Relaxed structures: amorphous Sb25As18Ge12Se45

A learned potential made each cell by melting and quenching, and DFT then relaxed it at 0 K.

A cell of the glass, with its volume free (As18Ge12Sb24Se44), relaxed in r2SCAN+rVV10:
98
Lattice="14.0951 0 0 0 14.0951 0 0 0 14.0951" pbc="T T T"
As 12.233 5.462 0.036
Se 10.368 11.671 0.356
Ge 5.456 0.953 0.454
Sb 9.58 2.27 0.541
Sb 3.829 4.691 0.513
Ge 1.502 9.434 0.56
Ge 13.349 3.419 0.964
Sb 6.207 8.802 1.003
Se 7.152 13.511 1.045
Se 13.26 9.234 1.075
Se 11.896 1.644 1.531
As 10.034 8.134 1.798
As 7.916 6.925 1.954
Se 3.752 1.414 2.117
Se 5.746 4.678 2.194
Sb 12.168 11.373 2.234
As 11.738 6.291 2.335
Se 1.18 13.015 2.253
Sb 4.026 11.894 2.477
Se 2.77 9.586 2.559
Se 0.835 3.754 2.716
Se 6.324 10.495 2.925
Sb 3.809 6.225 2.987
As 10.293 4.708 3.315
Se 10.028 13.39 3.278
As 10.317 9.795 3.547
Se 7.552 2.151 3.742
Sb 7.448 13.633 3.698
Sb 0.051 0.44 3.845
Se 0.951 7.359 3.976
Sb 13.65 5.149 4.495
Sb 7.681 7.741 4.529
Sb 4.393 1.901 4.679
As 11.775 8.362 4.945
Se 4.109 12.606 4.998
As 3.476 4.478 5.119
Se 6.892 5.35 5.17
Sb 10.027 6.303 5.425
Se 4.478 8.252 5.426
Se 13.048 12.63 5.426
Ge 10.914 13.641 5.491
Se 1.938 1.28 5.624
Se 11.239 1.875 5.828
Ge 2.124 8.094 5.913
Sb 8.747 2.611 6.109
Se 8.034 11.085 6.24
Sb 1.299 3.968 6.579
Se 1.619 10.218 6.81
Sb 5.019 5.899 6.864
Sb 4.197 10.763 6.963
Se 11.421 9.522 7.052
Se 7.813 0.437 7.27
As 9.428 12.774 7.311
Se 1.787 6.529 7.678
Ge 9.102 9.546 7.73
Se 7.839 7.585 7.841
Se 5.971 3.325 7.904
Se 12.354 5.097 7.898
Se 13.393 1.453 8.423
Sb 4.367 0.949 8.517
Sb 13.323 7.273 8.864
Se 3.32 12.482 9.057
Se 12.971 11.823 9.252
As 2.592 2.808 9.372
Se 9.375 3.255 9.362
Sb 11.59 14.033 9.474
Sb 7.263 4.641 9.738
Se 5.213 9.338 9.909
Se 9.04 10.359 9.965
Sb 1.014 0.851 10.299
Se 10.755 7.273 10.312
Sb 11.381 4.664 10.369
Ge 7.511 8.35 10.362
Ge 5.143 11.6 10.541
As 7.159 12.912 10.606
Se 0.293 5.743 10.767
Se 1.597 9.403 10.808
As 5.6 0.619 10.873
As 4.036 6.029 10.958
Ge 5.888 3.014 11.421
As 3.465 3.639 11.546
As 13.52 2.438 11.722
Ge 1.938 7.199 11.689
Sb 12.088 11.322 11.652
As 12.039 0.416 12.179
Se 9.721 1.02 12.329
Sb 12.121 8.406 12.424
As 3.857 0.173 12.708
Ge 1.936 10.877 12.681
As 4.244 11.829 12.889
Se 0.103 12.364 12.877
Se 5.275 6.263 12.969
Se 7.726 9.621 13.091
Se 10.123 4.594 13.408
Se 0.869 2.444 13.634
Se 6.681 2.858 13.656
Ge 9.99 9.408 13.798
Se 1.582 7.095 14.036

A cell of the glass, with its volume free (As18Ge12Sb26Se46), relaxed in r2SCAN+rVV10:
102
Lattice="14.5107 0 0 0 14.5107 0 0 0 14.5107" pbc="T T T"
Se 6.417 10.659 0.716
As 1.363 4.358 1.285
Se 1.752 12.97 1.266
Sb 13.332 1.522 1.532
Sb 4.774 8.78 1.552
Se 7.342 1.609 1.725
Ge 12.565 8.303 1.664
Se 10.496 7.184 1.827
Sb 1.282 10.465 1.888
Ge 7.284 3.966 1.972
Sb 9.487 9.809 2.088
Se 11.992 10.59 2.134
Se 1.29 2.112 2.318
Sb 9.791 1.052 2.448
Se 5.006 4.462 2.404
Sb 6.448 12.711 2.385
As 9.158 12.931 2.439
Se 12.217 3.49 2.786
Se 6.778 7.829 3.153
Se 3.58 10.363 3.296
Se 14.045 7.432 3.36
Se 12.908 14.176 3.377
Se 4.291 0.497 3.706
Se 8.724 4.716 3.672
Ge 5.514 6.046 4.118
Se 3.218 6.645 4.413
Sb 14.051 4.126 4.502
As 6.45 11.236 4.58
As 8.734 10.231 4.676
Sb 1.939 14.334 4.657
As 9.793 12.454 4.77
Se 10.412 7.254 5.033
Se 9.843 1.354 5.069
Sb 4.075 2.609 5.164
Ge 12.738 7.768 5.346
Ge 12.168 0.771 5.365
Se 6.536 2.436 5.937
Sb 7.229 4.917 5.853
Sb 3.342 8.778 5.929
Sb 7.515 13.346 5.916
Se 12.728 10.028 5.976
Se 2.702 12.282 6.07
Sb 11.794 4.482 6.236
As 13.551 2.429 6.524
Se 5.864 8.433 6.528
As 2.178 1.532 6.791
Se 12.309 13.359 6.83
As 13.608 6.301 7.103
As 9.541 8.038 7.109
Ge 2.099 5.133 7.201
As 11.349 9.659 7.871
Se 4.555 4.764 8.065
Se 7.98 11.922 8.097
Se 2.145 7.532 8.183
Sb 2.58 13.778 8.186
Se 5.128 14.331 8.487
As 10.304 6.212 8.717
As 12.927 0.013 8.852
As 10.601 2.434 8.884
Ge 5.63 8.672 8.898
Se 0.616 4.298 9.111
Sb 12.534 7.627 9.215
Se 4.206 10.592 9.158
Se 0.044 10.781 9.208
Se 8.311 3.027 9.268
Ge 4.127 6.71 9.303
Ge 5.956 12.259 9.3
As 10.553 0.099 9.582
As 7.941 9.075 9.626
Ge 13.281 12.495 10.264
Sb 8.367 6.588 10.566
Se 11.079 11.531 10.67
Se 2.585 1.784 11.075
Sb 11.653 3.892 11.054
As 7.937 1.729 11.211
Sb 1.67 4.399 11.404
Sb 1.22 9.998 11.424
Se 3.606 6.15 11.528
Ge 4.844 0.681 11.61
As 2.105 12.544 11.618
Se 13.262 1.928 11.658
Se 6.412 12.34 11.652
Se 6.022 2.874 11.897
Ge 11.226 0.622 11.95
Sb 7.654 10.037 12.125
As 14.364 13.307 12.356
Se 9.909 7.446 12.486
Se 9.883 2.581 12.671
Se 6.015 8.098 12.873
Sb 11.074 11.202 13.206
Sb 13.938 10.967 13.541
Sb 2.094 1.462 13.726
Se 10.935 13.753 13.9
Se 13.477 7.655 14.039
Sb 3.483 12.209 13.958
Se 14.195 3.883 14.132
Sb 12.064 5.463 14.108
Se 4.36 0.315 14.188
Se 3.166 3.793 14.274
Se 7.899 4.812 14.325
Se 2.456 9.43 14.363
Sb 8.114 7.391 14.472

A cell of the glass, with its volume free (As18Ge12Sb24Se44), relaxed in r2SCAN+rVV10:
98
Lattice="14.2363 0 0 0 14.2363 0 0 0 14.2363" pbc="T T T"
Se 1.399 9.761 0.047
Se 6.282 0.026 0.301
As 2.235 14.094 0.443
Se 12.882 11.912 0.867
Ge 14.124 13.936 0.971
Se 10.833 5.183 1.203
Se 7.268 8.307 1.212
Ge 5.151 12.46 1.353
Se 0.607 6.76 1.509
Se 4.364 6.36 1.673
Sb 9.781 8.559 1.808
Se 9.877 0.161 1.881
Sb 11.657 2.128 2.072
Sb 1.288 4.401 2.325
As 3.012 12.89 2.37
As 7.587 4.467 2.729
As 5.471 3.21 2.763
Sb 12.569 6.632 2.787
Ge 6.492 6.702 2.776
Se 10.204 10.818 3.075
Se 6.507 11.58 3.086
Se 13.661 0.684 3.224
As 6.517 1.11 3.516
As 3.058 9.504 3.61
As 3.238 5.711 3.688
Se 13.389 4.298 3.805
Ge 4.218 0.198 3.944
Se 9.565 7.334 4.213
As 9.934 14.176 4.289
Se 2.631 1.97 4.406
Se 10.658 2.192 4.666
Ge 4.814 10.943 4.678
Sb 12.403 13.007 4.707
Ge 5.74 7.511 5.039
Sb 0.981 10.438 5.09
Sb 4.427 3.789 5.209
As 3.274 7.621 5.208
Sb 8.357 4.188 5.285
Se 13.704 7.712 5.256
Sb 9.584 9.7 5.319
Se 1.635 12.944 5.444
As 6.775 2.068 5.776
As 4.07 12.97 5.965
Se 6.223 9.606 6.104
Se 6.473 5.8 6.495
Se 1.62 4.865 6.725
Se 11.776 4.794 6.816
Sb 12.096 9.667 6.825
Sb 0.652 2.424 6.938
Ge 13.799 6.019 6.869
Sb 8.475 0.567 7.159
Se 6.826 12.855 7.228
As 12.528 13.916 7.24
Se 2.011 9.645 7.341
Se 10.919 12.135 7.491
Se 10.26 8.397 8.276
Se 2.677 1.663 8.397
Sb 0.714 13.044 8.374
Se 13.728 6.977 9.045
Sb 11.283 6.11 9.079
Sb 0.185 10.305 9.106
Se 13.511 2.737 9.162
As 7.298 1.612 9.346
Se 3.848 5.514 9.336
Sb 8.488 11.8 9.327
Sb 3.769 12.24 9.257
As 9.224 3.198 9.586
Se 7.191 7.078 9.782
Se 6.092 10.681 10.011
Ge 1.12 1.696 10.269
As 1.854 5.04 10.601
Se 2.455 10.406 10.596
As 8.275 14.103 10.806
Se 0.356 13.786 10.919
Ge 5.447 5.984 10.976
Sb 10.535 1.393 11.147
Se 4.281 13.901 11.194
Se 11.943 11.812 11.309
Sb 9.988 10.093 11.51
Sb 6.98 8.822 11.722
Ge 8.526 4.116 11.767
Se 12.593 4.535 11.829
As 2.33 2.993 11.932
Se 9.407 6.355 12.125
Se 6.193 4.075 12.215
Sb 0.466 8.406 12.335
Sb 6.283 12.69 12.409
Se 4.745 7.692 12.481
As 1.95 6.163 12.829
Ge 2.295 11.815 13.045
Se 9.358 2.445 13.251
Ge 11.425 5.975 13.313
Sb 0.403 4.039 13.447
Se 12.359 8.15 13.589
Sb 11.069 12.96 13.571
Se 12.961 1.209 13.816
Se 4.641 10.911 13.798
Se 9.231 10.976 13.863

A cell of the glass, with its volume free (As18Ge12Sb26Se46), relaxed in r2SCAN+rVV10:
102
Lattice="14.5218 0 0 0 14.5218 0 0 0 14.5218" pbc="T T T"
Sb 3.736 9.323 0.284
Se 11.37 7.04 0.417
Se 12.717 1.244 0.911
Sb 1.094 10.374 0.918
Sb 5.022 13.185 0.922
Ge 10.897 9.247 1.235
Sb 8.353 8.447 1.574
Se 12.923 12.247 1.646
Se 7.907 12.405 1.645
Se 2.986 0.386 1.746
Ge 4.679 2.143 1.869
Sb 13.164 3.607 1.86
Sb 3.314 6.489 2.177
As 0.12 8.252 2.221
Sb 8.386 0.289 2.706
Se 10.805 3.58 2.916
As 5.79 7.082 3.047
Se 4.627 11.643 2.967
Sb 12.702 9.943 3.118
As 3.947 4.044 3.238
Se 0.525 2.4 3.315
Sb 7.517 10.566 3.493
Se 6.041 1.007 3.554
As 6.318 4.716 3.586
Se 8.84 6.877 3.682
As 11.038 5.805 3.957
Se 10.006 11.335 4.05
Sb 2.318 11.025 4.292
Se 1.379 13.426 4.4
Se 2.466 7.3 4.586
Se 12.406 14.266 4.825
Se 13.987 5.355 5.054
Ge 1.002 3.567 5.354
Sb 9.179 13.923 5.433
Sb 4.855 7.697 5.503
Se 11.829 8.273 5.468
As 12.438 1.89 5.938
Ge 10.219 9.86 5.941
Se 6.874 12.735 5.916
Se 10.197 4.877 6.046
Sb 3.6 3.23 6.117
Se 14.257 10.592 6.082
Sb 5.821 5.06 6.242
Se 8.038 8.928 6.27
Se 8.217 1.86 6.404
Sb 14.308 13.226 6.445
Se 3.855 11.036 6.463
Se 0.132 1.955 6.96
Ge 13.81 6.63 7.166
Se 3.289 0.244 7.476
As 2.463 12.533 7.654
Sb 7.683 11.061 7.795
Se 10.293 11.36 7.799
As 11.595 5.496 7.858
Se 11.8 1.313 8.216
Sb 5.758 0.204 8.427
Ge 9.458 1.609 8.356
Sb 13.837 9.406 8.417
As 8.231 6.611 8.675
As 1.993 9.001 8.746
As 10.563 7.471 8.883
Se 0.455 5.222 8.97
Sb 3.201 3.401 9.057
Se 4.194 5.831 9.31
Se 8.716 14.164 9.544
Se 5.614 2.525 9.651
Ge 2.047 6.775 9.784
Se 13.656 11.666 9.84
Se 7.08 8.298 9.935
Ge 3.058 12.339 10.002
As 9.524 3.406 10.198
Se 5.316 12.932 10.344
Sb 12.153 4.161 10.579
As 7.862 5.164 10.616
As 2.632 10.075 10.871
Sb 1.383 14.287 10.866
As 11.39 6.709 11.088
Se 10.293 9.899 11.49
Se 12.045 0.196 11.594
Ge 0.434 10.889 11.645
Sb 8.165 11.497 11.575
Ge 9.723 0.247 11.666
Ge 8.504 8.355 11.893
Se 8.74 2.335 12.156
Se 1.937 6.778 12.208
Se 3.324 0.758 12.308
As 9.345 6.106 12.365
As 4.106 7.796 12.576
Sb 4.176 3.881 12.91
Se 0.526 12.898 12.927
Ge 13.245 1.818 13.083
Se 12.046 3.924 13.158
Se 7.138 9.756 13.277
Se 8.789 13.33 13.294
As 13.925 9.608 13.503
Se 4.159 11.606 13.561
Se 5.173 6.09 14.02
Sb 1.517 1.245 14.147
Sb 11.796 11.225 14.096
Se 5.845 2.367 14.346
Se 2.07 3.767 14.439
Sb 13.872 7.045 14.473

A cell of the glass, with its volume free (As18Ge12Sb24Se44), relaxed in r2SCAN+rVV10:
98
Lattice="14.2385 0 0 0 14.2385 0 0 0 14.2385" pbc="T T T"
Sb 9.016 10.025 0.201
Se 3.962 3.974 0.399
Se 9.44 3.592 0.585
Sb 4.318 13.999 0.74
Sb 0.901 12.456 0.897
As 4.498 7.898 0.989
Se 8.315 14.044 0.993
As 1.846 0.706 1.185
Se 13.416 4.292 1.161
Sb 6.909 6.772 1.169
Sb 12.881 9.996 1.185
As 3.375 11.467 1.156
Se 10.68 8.245 1.427
Sb 2.828 5.909 1.742
Sb 6.174 4.016 1.779
Se 0.814 8.849 2.028
Sb 9.88 1.59 2.323
Se 6.33 11.531 2.477
Sb 8.9 11.845 2.58
Se 5.153 0.93 2.954
As 12.253 11.727 3.199
Se 13.368 1.218 3.431
Sb 12.421 3.668 3.459
As 0.333 12.463 3.505
Sb 3.554 10.339 3.65
Ge 10.155 8.004 3.806
Sb 4.531 5.085 3.967
Se 9.362 5.773 4.027
Se 5.855 7.36 4.093
As 0.964 10.147 4.106
Ge 5.614 13.168 4.103
Se 8.493 2.421 4.327
Se 0.307 4.755 4.544
Ge 9.046 14.211 4.597
Se 12.426 8.036 4.665
Se 8.951 9.732 4.744
Se 3.703 12.374 5.239
Ge 7.514 6.321 5.481
Se 3.172 2.324 5.631
As 13.92 0.84 5.708
Sb 11.871 10.693 5.755
Se 7.113 13.464 5.881
Ge 0.905 2.952 5.975
As 1.056 7.915 6.154
As 10.79 13.59 6.33
Se 6.397 4.488 6.619
As 11.797 1.564 6.734
Se 2.996 6.551 6.737
Se 0.005 11.443 6.86
Sb 12.93 6.611 6.982
Se 6.297 9.139 7.159
Se 10.184 4.868 7.407
As 8.243 7.641 7.443
Ge 4.266 8.12 7.958
As 0.687 9.436 8.124
Se 0.857 3.773 8.214
Sb 3.236 2.621 8.252
Se 2.477 0.131 8.4
Se 11.998 8.576 8.389
Se 3.102 10.094 8.439
Sb 9.148 13.604 8.421
Se 9.044 10.992 8.464
As 9.391 2.936 8.576
Ge 7.237 5.683 8.555
As 12.932 1.281 8.939
Se 6.141 1.291 9.411
Sb 6.677 10.957 9.512
Se 5.038 6.378 9.639
Ge 10.578 7.05 9.912
Se 12.265 5.204 10.032
Se 1.354 7.099 9.985
Sb 11.362 13.795 10.17
As 11.162 2.311 10.311
As 8.43 4.421 10.302
Ge 2.463 0.232 10.746
Se 7.582 8.993 10.949
Sb 6.058 3.399 11.073
Sb 11.432 10.404 11.223
Ge 6.057 0.053 11.431
Se 14.066 10.68 11.442
Se 2.902 2.416 11.543
Sb 0.172 5.303 11.474
Se 7.613 12.537 11.649
Ge 5.94 7.462 11.709
Se 4.065 12.976 11.685
Se 0.369 13.997 11.737
Ge 0.904 8.623 11.774
Se 10.959 8.123 12.232
Se 2.971 9.583 12.419
Se 7.269 5.877 12.861
As 3.82 7.416 12.932
Se 6.704 1.747 12.986
Sb 9.914 14.054 13.022
Sb 0.813 1.85 13.211
Se 0.091 7.103 13.405
Sb 11.716 3.382 13.624
As 10.992 11.642 13.598
Se 12.182 0.85 14.173

A cell of the glass, with its volume free (As18Ge12Sb26Se46), relaxed in r2SCAN+rVV10:
102
Lattice="14.3941 0 0 0 14.3941 0 0 0 14.3941" pbc="T T T"
Se 12.293 10.95 0.049
Sb 6.754 8.487 0.078
Ge 9.944 11.601 0.066
Sb 12.155 8.347 0.428
Se 0.379 8.435 0.389
Sb 13.082 0.393 0.457
Se 7.357 6.009 0.74
Se 3.423 10.489 0.758
As 10.684 2.519 0.884
Se 6.438 12.621 0.856
As 1.902 5.034 0.956
Ge 0.775 13.259 1.171
Se 2.897 0.08 1.393
As 6.859 2.248 1.541
Se 0.036 2.359 1.494
As 9.557 13.746 1.59
Sb 12.598 4.144 1.893
Se 3.298 6.627 2.059
Ge 5.243 11.036 2.18
Se 6.513 9.089 2.598
Ge 8.953 2.631 2.681
Sb 0.362 11.044 2.717
As 11.735 14.177 2.658
As 5.5 3.698 3.008
As 6.959 5.734 3.123
Se 11.923 8.408 3.06
Sb 6.072 14.252 3.073
As 10.532 10.348 3.322
Ge 12.37 11.994 3.594
Se 9.088 4.811 3.699
As 8.505 13.343 3.759
Se 2.17 3.348 3.914
Ge 2.473 5.725 4.11
Se 4.748 12.073 4.2
Se 12.393 3.571 4.493
As 9.132 1.129 4.636
Se 0.301 6.485 4.729
Se 2.96 9.4 4.988
As 1.541 11.39 5.124
Ge 11.611 0.876 5.166
Ge 0.228 2.948 5.276
As 6.283 3.143 5.359
Se 9.008 7.817 5.504
Se 0.375 0.637 5.671
Se 5.554 0.879 5.74
Se 4.114 6.214 5.738
Sb 6.765 9.155 5.74
Se 11.917 12.673 5.895
Ge 1.177 8.21 6.098
Sb 10.57 10.21 6.054
Se 14.111 10.07 6.192
Sb 3.94 3.689 6.652
Se 8.145 11.213 6.691
Sb 7.9 0.145 7.227
Se 0.366 3.926 7.41
Se 12.122 7.336 7.489
Se 8.456 2.692 7.929
Sb 8.988 6.656 7.905
Sb 3.618 11.177 7.905
Sb 10.956 1.938 7.985
Sb 6.083 7.427 7.966
Se 2.966 0.854 8.219
Sb 0.404 1.407 8.345
Se 1.863 7.467 8.271
Se 10.138 14.123 8.915
As 1.575 9.762 9.007
Se 4.946 3.959 9.138
As 5.572 9.783 9.065
Se 11.766 11.095 9.113
Se 6.27 13.717 9.179
Ge 11.657 8.728 9.284
Se 0.601 12.924 9.457
As 9.263 8.513 9.778
Sb 7.577 11.508 9.801
Ge 3.466 2.332 10.016
Se 11.019 4.982 10.092
Sb 3.022 12.473 10.427
Sb 14.02 5.961 10.502
Se 1.304 2.971 10.778
Sb 8.33 1.729 10.902
Sb 13.443 11.547 11.074
Se 12.974 8.247 11.219
As 2.306 9.995 11.351
Sb 10.985 2.764 11.47
Se 7.419 5.794 11.456
Sb 4.806 9.115 11.498
Se 2.026 6.631 11.56
Sb 9.843 6.742 11.739
Se 12.026 13.609 11.864
Se 4.411 1.298 11.963
Se 6.21 11.269 12.114
As 9.809 12.652 12.106
Se 8.707 0.179 12.996
Se 13.459 5.062 12.962
Sb 7.374 3.652 13.089
Sb 2.149 1.857 13.251
Se 1.169 12.709 13.258
As 9.935 4.134 13.595
Ge 0.913 6.427 13.62
Sb 3.808 12.775 13.896
Se 3.547 3.874 14.066
Se 9.203 9.243 14.063
